Relaxed structures: InAs/InP on InAs(001)

Each layer is strained to the substrate's lattice, and an alloy is one quasirandom cell.

A superlattice of the two layers (As6In12P6), relaxed in r2SCAN:
24
Lattice="4.3034 0 0 0 4.3034 0 0 0 35.1975" pbc="T T T"
In 0 0 0.745
As 2.152 0 2.265
In 2.152 2.152 3.787
As 0 2.152 5.31
In 0 0 6.832
As 2.152 0 8.354
In 2.152 2.152 9.875
As 0 2.152 11.395
In 0 0 12.915
As 2.152 0 14.433
In 2.152 2.152 15.95
As 0 2.152 17.467
In 0 0 18.981
P 2.152 0 20.394
In 2.152 2.152 21.805
P 0 2.152 23.215
In 0 0 24.625
P 2.152 0 26.036
In 2.152 2.152 27.448
P 0 2.152 28.861
In 0 0 30.275
P 2.152 0 31.689
In 2.152 2.152 33.105
P 0 2.152 34.519
